Relaxed structures from a DFT study of these cases:
- an antiparallel bilayer of PtS2 in AbC AcB stacking; under a vertical pressure of 4 GPa, sites lettered from the bottom, anions in capitals
- an antiparallel bilayer of PtS2 midway between AbC AcB and AbC BaC stacking; under a vertical pressure of 4 GPa, sites lettered from the bottom, anions in capitals
- an antiparallel bilayer of PtS2 in AbC CbA stacking; under a vertical pressure of 4 GPa, sites lettered from the bottom, anions in capitals
- an antiparallel bilayer of PtS2 sliding from AbC AcB to AbC BaC stacking; under a vertical pressure of 4 GPa, sites lettered from the bottom, anions in capitals
- an antiparallel bilayer of PtS2 with its upper layer shifted 1/6 of the cell's long diagonal from AbC CbA stacking; under a vertical pressure of 4 GPa, sites lettered from the bottom, anions in capitals
- an antiparallel bilayer of PtS2 with its upper layer shifted 5/12 of the cell's long diagonal from AbC CbA stacking; under a vertical pressure of 4 GPa, sites lettered from the bottom, anions in capitals

They can include metastable forms, forms that only their symmetry keeps from distorting, and reference structures, such as a clean host or a free molecule. Many lattices were held, and may come from another functional.

A free-standing sheet (2 Pt and 4 S atoms), relaxed in r2SCAN+rVV10 under a vertical pressure of 4 GPa:
6
Lattice="3.0547 -1.7636 0 3.0547 1.7636 0 0 0 23" pbc="T T F"
S 0 0 7.393
Pt 2.036 0 8.622
S 4.073 0 9.854
S 4.073 0 13.146
Pt 2.036 0 14.378
S 0 0 15.607

A free-standing sheet (2 Pt and 4 S atoms), relaxed in r2SCAN+rVV10 with the layers' lateral shift held under a vertical pressure of 4 GPa:
6
Lattice="3.0547 -1.7636 0 3.0547 1.7636 0 0 0 23" pbc="T T F"
S 0.005 0 7.559
Pt 2.043 0 8.789
S 4.061 0 10.018
S 5.102 0 12.981
Pt 3.05 0 14.211
S 1.012 0 15.441

A free-standing sheet (2 Pt and 4 S atoms), relaxed in r2SCAN+rVV10 under a vertical pressure of 4 GPa:
6
Lattice="3.0547 -1.7636 0 3.0547 1.7636 0 0 0 23" pbc="T T F"
S 0 0 7.769
Pt 2.036 0 9.002
S 4.073 0 10.224
S 0 0 12.77
Pt 4.073 0 14.001
S 2.036 0 15.232

A free-standing sheet (2 Pt and 4 S atoms), relaxed in r2SCAN+rVV10 with the layers' lateral shift held under a vertical pressure of 4 GPa:
6
Lattice="3.0547 -1.7636 0 3.0547 1.7636 0 0 0 23" pbc="T T F"
S 6.109 0 7.742
Pt 2.032 0 8.975
S 4.078 0 10.199
S 0.507 0 12.798
Pt 4.582 0 14.027
S 2.549 0 15.259

A free-standing sheet (2 Pt and 4 S atoms), relaxed in r2SCAN+rVV10 with the layers' lateral shift held under a vertical pressure of 4 GPa:
6
Lattice="3.0547 -1.7636 0 3.0547 1.7636 0 0 0 23" pbc="T T F"
S 0.002 0 7.718
Pt 2.033 0 8.95
S 4.075 0 10.176
S 1.02 0 12.824
Pt 5.088 0 14.05
S 3.056 0 15.282

A free-standing sheet (2 Pt and 4 S atoms), relaxed in rev-vdW-DF2 under a vertical pressure of 4 GPa:
6
Lattice="3.0714 -1.7733 0 3.0714 1.7733 0 0 0 23" pbc="T T F"
S 0 0 7.423
Pt 2.048 0 8.652
S 4.095 0 9.885
S 4.095 0 13.115
Pt 2.048 0 14.348
S 0 0 15.577

A free-standing sheet (2 Pt and 4 S atoms), relaxed in rev-vdW-DF2 with the layers' lateral shift held under a vertical pressure of 4 GPa:
6
Lattice="3.0714 -1.7733 0 3.0714 1.7733 0 0 0 23" pbc="T T F"
S 0.005 0 7.598
Pt 2.056 0 8.83
S 4.082 0 10.059
S 5.131 0 12.94
Pt 3.066 0 14.171
S 1.017 0 15.402

A free-standing sheet (2 Pt and 4 S atoms), relaxed in rev-vdW-DF2 under a vertical pressure of 4 GPa:
6
Lattice="3.0714 -1.7733 0 3.0714 1.7733 0 0 0 23" pbc="T T F"
S 0 0 7.816
Pt 2.048 0 9.05
S 4.095 0 10.272
S 0 0 12.721
Pt 4.095 0 13.955
S 2.048 0 15.186

A free-standing sheet (2 Pt and 4 S atoms), relaxed in rev-vdW-DF2 with the layers' lateral shift held under a vertical pressure of 4 GPa:
6
Lattice="3.0714 -1.7733 0 3.0714 1.7733 0 0 0 23" pbc="T T F"
S 0 0 7.789
Pt 2.043 0 9.022
S 4.1 0 10.247
S 0.509 0 12.749
Pt 4.607 0 13.981
S 2.563 0 15.213

A free-standing sheet (2 Pt and 4 S atoms), relaxed in rev-vdW-DF2 with the layers' lateral shift held under a vertical pressure of 4 GPa:
6
Lattice="3.0714 -1.7733 0 3.0714 1.7733 0 0 0 23" pbc="T T F"
S 0.002 0 7.764
Pt 2.044 0 8.997
S 4.096 0 10.225
S 1.025 0 12.775
Pt 5.116 0 14.003
S 3.074 0 15.236

A free-standing sheet (2 Pt and 4 S atoms), relaxed in optB86b-vdW under a vertical pressure of 4 GPa:
6
Lattice="3.0691 -1.7719 0 3.0691 1.7719 0 0 0 23" pbc="T T F"
S 0 0 7.42
Pt 2.046 0 8.65
S 4.092 0 9.884
S 4.092 0 13.116
Pt 2.046 0 14.35
S 0 0 15.58

A free-standing sheet (2 Pt and 4 S atoms), relaxed in optB86b-vdW with the layers' lateral shift held under a vertical pressure of 4 GPa:
6
Lattice="3.0691 -1.7719 0 3.0691 1.7719 0 0 0 23" pbc="T T F"
S 0.005 0 7.594
Pt 2.054 0 8.826
S 4.079 0 10.056
S 5.127 0 12.943
Pt 3.064 0 14.174
S 1.016 0 15.406

A free-standing sheet (2 Pt and 4 S atoms), relaxed in optB86b-vdW under a vertical pressure of 4 GPa:
6
Lattice="3.0691 -1.7719 0 3.0691 1.7719 0 0 0 23" pbc="T T F"
S 0 0 7.811
Pt 2.046 0 9.046
S 4.092 0 10.27
S 0 0 12.724
Pt 4.092 0 13.958
S 2.046 0 15.191

A free-standing sheet (2 Pt and 4 S atoms), relaxed in optB86b-vdW with the layers' lateral shift held under a vertical pressure of 4 GPa:
6
Lattice="3.0691 -1.7719 0 3.0691 1.7719 0 0 0 23" pbc="T T F"
S 0 0 7.784
Pt 2.042 0 9.018
S 4.097 0 10.244
S 0.508 0 12.752
Pt 4.603 0 13.985
S 2.561 0 15.218

A free-standing sheet (2 Pt and 4 S atoms), relaxed in optB86b-vdW with the layers' lateral shift held under a vertical pressure of 4 GPa:
6
Lattice="3.0691 -1.7719 0 3.0691 1.7719 0 0 0 23" pbc="T T F"
S 0.002 0 7.759
Pt 2.043 0 8.993
S 4.093 0 10.222
S 1.024 0 12.778
Pt 5.112 0 14.007
S 3.071 0 15.241

A free-standing sheet (2 Pt and 4 S atoms), relaxed in LDA under a vertical pressure of 4 GPa:
6
Lattice="3.0472 -1.7593 0 3.0472 1.7593 0 0 0 23" pbc="T T F"
S 0 0 7.505
Pt 2.031 0 8.702
S 4.063 0 9.904
S 4.063 0 13.096
Pt 2.031 0 14.298
S 0 0 15.495

A free-standing sheet (2 Pt and 4 S atoms), relaxed in LDA with the layers' lateral shift held under a vertical pressure of 4 GPa:
6
Lattice="3.0472 -1.7593 0 3.0472 1.7593 0 0 0 23" pbc="T T F"
S 0.004 0 7.697
Pt 2.04 0 8.897
S 4.05 0 10.096
S 5.091 0 12.903
Pt 3.041 0 14.103
S 1.009 0 15.303

A free-standing sheet (2 Pt and 4 S atoms), relaxed in LDA under a vertical pressure of 4 GPa:
6
Lattice="3.0472 -1.7593 0 3.0472 1.7593 0 0 0 23" pbc="T T F"
S 0 0 7.925
Pt 2.031 0 9.128
S 4.063 0 10.322
S 0 0 12.67
Pt 4.063 0 13.877
S 2.031 0 15.078

A free-standing sheet (2 Pt and 4 S atoms), relaxed in LDA with the layers' lateral shift held under a vertical pressure of 4 GPa:
6
Lattice="3.0472 -1.7593 0 3.0472 1.7593 0 0 0 23" pbc="T T F"
S 0 0 7.899
Pt 2.026 0 9.102
S 4.068 0 10.298
S 0.505 0 12.697
Pt 4.57 0 13.901
S 2.543 0 15.103

A free-standing sheet (2 Pt and 4 S atoms), relaxed in LDA with the layers' lateral shift held under a vertical pressure of 4 GPa:
6
Lattice="3.0472 -1.7593 0 3.0472 1.7593 0 0 0 23" pbc="T T F"
S 0.003 0 7.875
Pt 2.028 0 9.078
S 4.064 0 10.277
S 1.017 0 12.723
Pt 5.075 0 13.922
S 3.05 0 15.125

A free-standing sheet (2 Pt and 4 S atoms), relaxed in r2SCAN+rVV10 with the layers' lateral shift held under a vertical pressure of 4 GPa:
6
Lattice="3.0547 -1.7636 0 3.0547 1.7636 0 0 0 23" pbc="T T F"
S 3.056 1.758 7.651
Pt 2.034 -0.006 8.883
S 4.074 0.011 10.111
S 1.019 0.43 12.889
Pt 5.089 0.447 14.117
S 3.056 0.446 15.349
